Relaxed structures from a DFT study of interstitial Cu at the As core of the 90° Shockley partial in GaAs (F-43m)

They can include metastable forms and reference structures, such as a clean host or a free molecule. Learned potentials proposed many of the starting structures, and made any amorphous part.

The defect in the dipole's cell (As288CuGa288, charge -3), relaxed in r2SCAN:
577
Lattice="19.6274 -19.6999 0.0151 21.968 19.6999 -0.0305 0 0 16.0337" pbc="T T T"
As 20.401 -16.863 0.013
Ga 22.687 -16.014 0.013
As 15.577 -13.694 0.011
As 22.6 -13.553 0.006
Ga 17.907 -12.811 0.011
As 10.957 -10.256 0.021
As 17.927 -10.326 0.007
Ga 20.251 -9.481 0.003
As 20.31 -7.014 0.002
Ga 8.602 -6.113 0.017
As 36.331 -3.79 0.036
As 8.521 -3.656 0.02
As 22.756 -3.713 -0.004
Ga 3.84 -2.873 0.02
Ga 18.192 -2.887 -0.004
Ga 31.908 -2.909 0.036
As 38.413 -0.588 0.031
As 18.521 -0.44 -0.004
As 25.327 -0.416 -0.01
Ga 1.151 0.38 0.032
As 21.116 2.856 -0.008
As 28.05 2.868 0
Ga 37.57 3.477 -0.018
Ga 16.629 3.749 -0.007
Ga 23.446 3.693 -0.006
Ga 30.438 3.659 0.049
As 23.568 6.148 -0.008
As 30.535 6.136 0.022
As 16.701 6.183 -0.007
Ga 18.998 6.982 -0.011
Ga 25.895 6.977 -0.002
Ga 32.886 6.95 0.005
As 19.029 9.423 -0.009
As 25.943 9.436 -0.006
Ga 14.434 10.232 -0.004
Ga 21.331 10.242 -0.01
Ga 28.267 10.266 0.003
As 14.428 12.666 0.018
As 21.308 12.685 -0.009
As 28.255 12.729 -0.008
Ga 16.718 13.485 0.006
Ga 23.603 13.527 -0.012
As 23.517 15.976 -0.013
Ga 19.009 16.709 0.001
As 32.071 -0.453 0.095
As 3.496 -0.423 0.088
Ga 7.924 0.402 0.057
Ga 13.883 0.62 0.271
Cu 36.365 -0.601 1.02
Ga 11.642 0.617 1.306
Ga 12.185 -6.062 1.941
As 12.251 -3.576 1.851
As 28.726 -0.445 1.938
As 10.954 2.938 1.894
Ga 8.691 7.029 1.938
As 16.929 -16.905 2.007
Ga 19.227 -16.033 2.007
As 19.134 -13.573 2.01
As 26.033 -13.5 1.985
Ga 14.437 -12.792 2.012
Ga 21.441 -12.739 2.006
As 14.453 -10.297 2.005
As 21.424 -10.28 2.004
As 28.306 -10.239 1.977
Ga 16.785 -9.465 2.011
Ga 30.618 -9.475 1.982
Ga 9.808 -9.387 2.029
Ga 23.728 -9.439 2
As 30.622 -7.05 1.98
As 16.837 -6.991 2.016
As 23.772 -6.986 1.998
As 9.833 -6.895 2.016
Ga 19.173 -6.174 2.008
Ga 26.081 -6.164 1.987
Ga 32.901 -6.219 2.03
As 5.055 -3.669 2.033
As 19.303 -3.712 2.016
As 26.184 -3.712 1.983
Ga 21.64 -2.875 2.003
Ga 28.493 -2.9 1.979
Ga 35.185 -2.917 2.045
Ga 14.69 -2.82 1.978
As 21.905 -0.423 2.015
Ga 17.492 0.399 2.028
Ga 24.235 0.425 1.996
Ga 39.423 0.352 1.994
As 4.223 2.867 2.003
As 17.697 2.857 1.998
As 24.58 2.869 2.005
Ga 34.066 3.585 2.02
Ga 19.999 3.685 2
Ga 26.943 3.691 2.022
Ga 6.474 3.757 1.961
Ga 13.196 3.829 1.963
As 20.117 6.139 1.994
As 34.052 6.085 2.013
As 13.257 6.249 1.989
As 27.053 6.155 2.009
Ga 15.564 6.994 1.994
Ga 22.426 6.971 1.998
Ga 29.402 6.961 2.039
As 15.581 9.427 1.998
As 22.478 9.424 1.997
As 29.449 9.445 2.011
Ga 17.881 10.229 1.999
Ga 24.788 10.267 1.998
As 17.865 12.663 2.004
As 24.78 12.723 1.997
Ga 20.159 13.477 2.012
Ga 27.092 13.572 2
As 20.094 15.908 2.029
Ga 22.349 16.788 2.003
As 22.1 19.244 2.037
As 32.909 -3.786 2.076
Ga 7.367 -2.786 2.067
As 15.204 -0.407 2.058
Ga 4.677 0.422 2.075
As 31.632 2.789 2.059
As 7.061 -0.331 2.206
Ga 31.059 0.369 2.18
As 34.476 -0.564 2.335
As 11.755 -0.362 3.631
Ga 11.202 -2.753 3.912
Ga 27.665 0.387 3.937
Ga 35.996 0.411 3.919
Ga 9.842 3.817 3.923
As 9.835 6.249 3.936
As 20.413 -16.842 4.025
Ga 22.703 -16.004 4.024
As 15.669 -13.56 4.014
As 22.6 -13.55 4.014
Ga 17.984 -12.737 4.017
Ga 24.891 -12.719 4.004
As 10.967 -10.255 4.029
As 17.966 -10.275 4.012
As 24.862 -10.271 4.002
Ga 20.283 -9.453 4.01
Ga 27.159 -9.462 3.988
Ga 13.3 -9.409 4.003
As 20.332 -6.994 4.008
As 27.172 -7.029 3.992
As 13.327 -6.915 3.981
Ga 29.483 -6.299 3.984
Ga 22.647 -6.159 4.002
Ga 15.683 -6.127 4.019
Ga 8.683 -5.996 4.026
As 29.504 -3.888 3.964
As 36.295 -3.783 4.031
As 15.78 -3.657 4.03
As 22.773 -3.705 4
As 8.719 -3.49 4.032
Ga 3.826 -2.879 4.032
Ga 18.161 -2.866 4.02
Ga 25.092 -2.874 3.989
As 3.509 -0.423 4.045
As 25.346 -0.423 3.991
As 38.312 -0.446 4.004
Ga 1.199 0.412 4.046
Ga 14.049 0.394 4.045
Ga 20.827 0.408 4.045
As 28.112 2.828 4.018
As 35.423 2.844 3.984
As 14.265 2.872 3.952
As 21.119 2.858 4.007
As 7.559 3.006 3.994
Ga 16.561 3.679 3.993
Ga 23.446 3.699 4.005
Ga 37.744 3.675 3.982
As 16.668 6.133 3.995
As 30.572 6.091 4.049
As 23.575 6.156 4.001
Ga 18.972 6.948 3.998
Ga 12.127 7.038 3.992
Ga 25.901 6.997 4.003
Ga 32.913 6.952 4.015
As 19.017 9.394 3.998
As 12.129 9.465 3.992
As 25.966 9.462 3.999
Ga 14.439 10.232 3.999
Ga 21.319 10.224 4.005
Ga 28.295 10.315 4.003
As 14.431 12.662 4.004
As 21.308 12.669 4.012
As 28.317 12.794 3.997
Ga 16.721 13.481 4.005
Ga 23.599 13.52 4.003
As 23.512 15.969 4.009
Ga 18.916 16.79 3.999
Ga 31.741 -3.017 4.1
As 18.489 -0.419 4.086
Ga 30.544 3.588 4.087
Ga 8.089 0.622 4.289
As 31.25 -0.614 4.549
Ga 10.32 0.613 5.328
As 28.961 -0.586 5.762
As 34.966 -0.433 5.937
As 10.928 2.941 5.905
As 16.951 -16.846 6.04
Ga 19.256 -16.016 6.04
As 19.149 -13.554 6.029
As 26.031 -13.494 6.025
Ga 14.498 -12.726 6.021
Ga 21.453 -12.731 6.025
As 14.481 -10.252 6.007
As 21.429 -10.272 6.018
As 28.309 -10.242 5.994
Ga 30.614 -9.453 6.014
Ga 9.81 -9.381 6.025
Ga 16.812 -9.442 6.017
Ga 23.731 -9.439 6.007
As 16.859 -6.979 6.011
As 23.771 -6.988 6.008
As 30.624 -7.024 6.013
As 9.832 -6.893 6.028
Ga 32.931 -6.258 6.032
Ga 19.194 -6.165 6.013
Ga 26.08 -6.181 6
Ga 12.183 -6.062 6.007
As 5.038 -3.697 6.023
As 19.326 -3.709 6.009
As 26.172 -3.734 5.996
As 12.238 -3.572 6.004
Ga 28.483 -2.982 5.954
Ga 21.666 -2.874 6.01
Ga 35.149 -2.909 6
Ga 7.335 -2.806 6.019
As 21.976 -0.427 6.022
Ga 24.299 0.424 6.008
Ga 39.365 0.404 6.021
As 4.215 2.879 6.024
As 17.668 2.857 6.007
As 24.591 2.873 6.003
Ga 13.217 3.729 5.966
Ga 19.983 3.675 6.003
Ga 26.947 3.697 5.986
Ga 34.249 3.671 6.018
Ga 6.478 3.764 6.024
As 20.107 6.131 6.002
As 34.139 6.145 6.005
As 13.244 6.179 5.983
As 27.055 6.161 6.001
Ga 8.696 7.019 5.959
Ga 15.545 6.968 5.996
Ga 22.418 6.962 6.001
Ga 29.4 6.982 6.013
As 15.575 9.407 5.999
As 22.476 9.413 6.003
As 29.448 9.46 6.005
Ga 17.877 10.213 5.999
Ga 24.784 10.256 6
As 17.866 12.652 5.997
As 24.775 12.708 6.001
Ga 20.148 13.51 6.003
Ga 27.083 13.553 5.995
As 20.066 15.961 6.004
Ga 22.339 16.81 6.009
As 22.076 19.272 6.025
As 32.919 -3.829 6.058
Ga 14.645 -2.79 6.058
As 6.788 -0.396 6.1
Ga 4.516 0.421 6.075
Ga 17.3 0.411 6.079
As 31.91 2.806 6.077
As 14.913 -0.336 6.202
Ga 32.673 0.415 6.247
As 10.217 -0.383 7.634
Ga 10.832 -2.773 7.914
As 25.51 -0.417 7.945
Ga 27.915 0.418 7.902
Ga 9.856 3.786 7.928
Ga 22.697 -16.003 8.046
As 15.663 -13.556 8.037
As 22.606 -13.543 8.033
Ga 17.981 -12.734 8.038
Ga 24.888 -12.675 8.02
As 17.964 -10.267 8.029
As 10.971 -10.244 8.028
As 24.874 -10.231 8.015
Ga 13.312 -9.433 8.016
Ga 20.284 -9.446 8.025
Ga 27.179 -9.421 7.999
As 13.36 -6.955 7.992
As 20.334 -6.985 8.023
As 27.215 -6.976 8.007
Ga 15.709 -6.154 8.019
Ga 22.655 -6.154 8.018
Ga 29.523 -6.179 8.017
Ga 8.605 -6.106 8.033
As 36.284 -3.802 7.982
As 8.524 -3.651 8.039
As 15.838 -3.695 8.013
As 22.791 -3.695 8.016
As 29.587 -3.73 8.004
Ga 3.85 -2.868 8.039
Ga 18.197 -2.881 8.018
Ga 25.121 -2.859 8.005
As 18.524 -0.435 8.016
As 38.291 -0.45 8.024
Ga 20.845 0.407 8.004
Ga 35.99 0.4 7.953
As 35.417 2.832 8.045
As 7.615 2.887 8.005
As 21.113 2.858 8.006
As 28.157 2.867 7.955
As 14.342 3.006 8.003
Ga 30.564 3.636 8.008
Ga 23.441 3.695 7.997
Ga 37.742 3.676 8.036
Ga 16.622 3.755 8.01
As 23.566 6.148 8.003
As 30.577 6.124 7.997
As 9.828 6.221 7.96
As 16.696 6.189 8.007
Ga 12.125 7.005 7.987
Ga 18.995 6.98 8.005
Ga 25.891 6.98 7.999
Ga 32.919 6.966 7.996
As 12.128 9.438 7.996
As 19.03 9.419 8.005
As 25.945 9.438 8.005
Ga 14.438 10.208 8.007
Ga 21.329 10.245 8.002
Ga 28.266 10.276 8.006
As 14.432 12.636 8.021
As 21.312 12.691 8
As 28.258 12.736 8.005
Ga 16.72 13.462 7.991
Ga 23.608 13.532 8.004
As 23.527 15.981 8.004
Ga 18.902 16.786 8.002
As 20.411 -16.842 8.058
Ga 31.91 -3.024 8.119
As 3.515 -0.417 8.114
Ga 1.184 0.407 8.081
Ga 7.929 0.405 8.082
Ga 13.879 0.622 8.292
As 32.475 -0.642 8.486
Ga 11.642 0.618 9.326
As 34.685 -0.647 9.716
As 12.252 -3.574 9.871
As 10.953 2.938 9.913
As 19.135 -13.571 10.044
As 26.033 -13.496 10.009
Ga 14.44 -12.785 10.044
Ga 21.442 -12.734 10.037
As 14.456 -10.291 10.031
As 21.431 -10.274 10.028
As 28.303 -10.235 10.002
Ga 16.788 -9.461 10.037
Ga 30.609 -9.465 10.015
Ga 9.809 -9.38 10.034
Ga 23.736 -9.43 10.025
As 16.843 -6.986 10.038
As 23.787 -6.976 10.021
As 30.615 -7.035 10.023
As 9.834 -6.89 10.03
Ga 19.18 -6.169 10.029
Ga 12.187 -6.059 9.962
Ga 26.098 -6.148 10.014
As 19.316 -3.706 10.033
As 26.218 -3.694 10.014
Ga 35.177 -3.051 10.009
Ga 21.658 -2.869 10.017
Ga 28.536 -2.884 10.022
Ga 14.69 -2.819 9.997
As 21.966 -0.42 10.003
As 28.827 -0.431 9.983
Ga 17.49 0.403 10.044
Ga 24.327 0.417 9.958
As 4.224 2.869 10.034
As 17.696 2.862 10.012
As 24.597 2.868 9.986
Ga 34.063 3.589 10.021
Ga 19.999 3.689 10.014
Ga 26.957 3.682 9.972
Ga 6.474 3.76 9.986
Ga 13.195 3.829 9.982
As 20.115 6.142 10.011
As 34.058 6.089 9.996
As 13.258 6.248 10.01
As 27.06 6.151 9.989
Ga 8.69 7.032 9.963
Ga 15.565 6.992 10.014
Ga 22.426 6.971 10.008
Ga 29.403 6.977 9.999
As 15.582 9.423 10.018
As 22.478 9.423 10.006
As 29.449 9.456 10.003
Ga 17.88 10.228 10.007
Ga 24.789 10.265 10.009
As 17.862 12.662 10.001
As 24.78 12.722 10.012
Ga 20.147 13.499 9.998
Ga 27.092 13.57 10.016
As 20.067 15.935 9.991
Ga 22.331 16.795 9.999
As 22.032 19.245 10.011
As 16.929 -16.906 10.063
Ga 19.224 -16.032 10.067
Ga 32.928 -6.323 10.068
As 32.932 -3.916 10.113
As 5.056 -3.671 10.051
Ga 7.368 -2.786 10.087
As 15.204 -0.406 10.075
Ga 39.322 0.324 10.093
Ga 4.679 0.423 10.107
As 31.623 2.827 10.057
As 7.063 -0.332 10.229
Ga 31.122 0.405 10.202
As 11.754 -0.362 11.65
Ga 11.2 -2.753 11.93
As 38.042 -0.515 11.943
Ga 9.845 3.816 11.943
As 15.582 -13.69 12.04
As 22.601 -13.55 12.039
Ga 17.911 -12.81 12.041
Ga 24.894 -12.706 12.028
As 10.96 -10.25 12.034
As 17.935 -10.327 12.034
As 24.878 -10.251 12.025
Ga 20.257 -9.481 12.03
Ga 13.294 -9.415 12.026
Ga 27.178 -9.418 12.012
As 20.323 -7.014 12.026
As 27.217 -6.97 12.02
As 13.326 -6.919 12.002
Ga 22.641 -6.164 12.021
Ga 29.527 -6.169 12.028
Ga 15.681 -6.13 12.039
Ga 8.681 -6.001 12.043
As 36.333 -3.803 12.02
As 15.782 -3.659 12.047
As 22.779 -3.707 12.017
As 29.612 -3.72 12.034
Ga 3.811 -2.883 12.042
Ga 18.163 -2.865 12.031
Ga 25.102 -2.866 12.013
As 25.369 -0.414 11.99
Ga 20.85 0.406 12.032
Ga 27.685 0.439 11.967
As 35.134 2.716 12.03
As 14.269 2.871 11.969
As 21.13 2.858 12.011
As 28.06 2.878 12.003
As 7.564 3.004 12.012
Ga 37.58 3.488 12.019
Ga 16.565 3.681 12.011
Ga 23.461 3.692 12.002
Ga 30.436 3.693 12.038
As 16.67 6.135 12.016
As 9.836 6.248 11.955
As 23.582 6.152 12.006
As 30.535 6.159 12.022
Ga 12.127 7.037 12.012
Ga 18.972 6.955 12.015
Ga 25.911 6.986 12.002
Ga 32.89 6.96 12.001
As 19.013 9.403 12.015
As 12.13 9.463 12.012
As 25.967 9.454 12.008
Ga 14.445 10.211 12.033
Ga 21.318 10.225 12.008
Ga 28.296 10.306 12.011
As 21.298 12.668 12.002
As 28.316 12.787 12.012
Ga 16.725 13.477 12.007
Ga 23.59 13.519 12.012
As 23.496 15.967 12.009
Ga 18.958 16.823 11.99
As 20.406 -16.86 12.061
Ga 22.695 -16.008 12.054
As 8.717 -3.494 12.051
Ga 31.917 -2.916 12.097
As 3.47 -0.429 12.05
As 18.505 -0.419 12.088
Ga 34.505 0.265 12.055
Ga 1.137 0.379 12.051
Ga 14.05 0.394 12.062
As 14.448 12.631 12.054
As 32.136 -0.464 12.197
Ga 8.088 0.619 12.312
Ga 10.32 0.611 13.347
Ga 39.211 0.266 13.917
As 10.933 2.938 13.922
As 19.107 -13.603 14.044
As 26.036 -13.491 14.041
Ga 14.417 -12.816 14.038
Ga 21.42 -12.755 14.04
As 14.448 -10.316 14.024
As 21.415 -10.291 14.034
As 28.32 -10.228 14.01
Ga 16.778 -9.484 14.033
Ga 9.806 -9.391 14.044
Ga 23.722 -9.44 14.023
Ga 30.622 -9.426 14.025
As 16.843 -7.01 14.026
As 23.772 -6.984 14.025
As 30.649 -6.99 14.029
As 9.83 -6.9 14.045
Ga 19.176 -6.184 14.027
Ga 26.082 -6.151 14.019
Ga 12.18 -6.064 14.024
As 5.026 -3.704 14.035
As 19.314 -3.724 14.021
As 26.195 -3.699 14.022
As 12.238 -3.574 14.021
Ga 21.651 -2.884 14.018
Ga 28.506 -2.873 14.025
Ga 35.285 -2.881 14.04
Ga 7.325 -2.811 14.034
As 35.702 -0.504 14.015
As 21.958 -0.434 14.023
As 28.71 -0.419 13.992
Ga 24.272 0.426 14.002
As 38.831 2.736 14.018
As 4.223 2.873 14.038
As 17.677 2.856 14.021
As 24.577 2.873 14.018
Ga 33.963 3.62 14.018
Ga 13.221 3.726 13.982
Ga 19.996 3.675 14.014
Ga 26.924 3.708 14.018
Ga 6.483 3.766 14.039
As 20.113 6.132 14.017
As 34.022 6.106 14.015
As 13.248 6.174 13.998
As 27.047 6.168 14.02
Ga 8.701 7.03 13.974
Ga 15.549 6.965 14.021
Ga 22.427 6.961 14.014
Ga 29.39 6.987 14.037
As 15.578 9.402 14.034
As 22.473 9.414 14.015
As 29.442 9.462 14.026
Ga 17.873 10.227 14.021
Ga 24.786 10.248 14.014
As 17.853 12.663 14.024
As 24.768 12.703 14.014
Ga 20.15 13.477 14.008
Ga 27.078 13.544 14.011
As 20.076 15.901 13.988
Ga 22.325 16.797 14.016
As 21.999 19.247 14.024
Ga 19.174 -16.071 14.052
Ga 32.954 -6.201 14.058
As 33.015 -3.767 14.083
Ga 14.645 -2.79 14.073
As 6.774 -0.401 14.111
Ga 4.495 0.409 14.079
Ga 17.312 0.41 14.086
Ga 31.014 0.407 14.137
As 31.543 2.835 14.057
As 14.921 -0.337 14.214
As 10.213 -0.386 15.65
Ga 10.829 -2.775 15.928
Ga 34.411 0.314 15.93
Ga 9.86 3.786 15.941
Ga 24.882 -12.679 16.03
As 24.872 -10.234 16.027
Ga 13.3 -9.449 16.027
Ga 27.177 -9.418 16.011
As 13.354 -6.967 16.004
As 27.212 -6.973 16.017
Ga 15.701 -6.163 16.031
Ga 22.63 -6.172 16.03
Ga 29.519 -6.168 16.023
As 15.833 -3.702 16.026
As 29.606 -3.722 16.02
Ga 25.075 -2.869 16.02
Ga 20.84 0.406 16.016
Ga 27.642 0.43 15.99
As 35.108 2.738 16.012
As 7.62 2.885 16.017
As 14.346 3.004 16.02
As 9.831 6.222 15.972
Ga 12.129 7.005 15.996
As 12.134 9.437 16
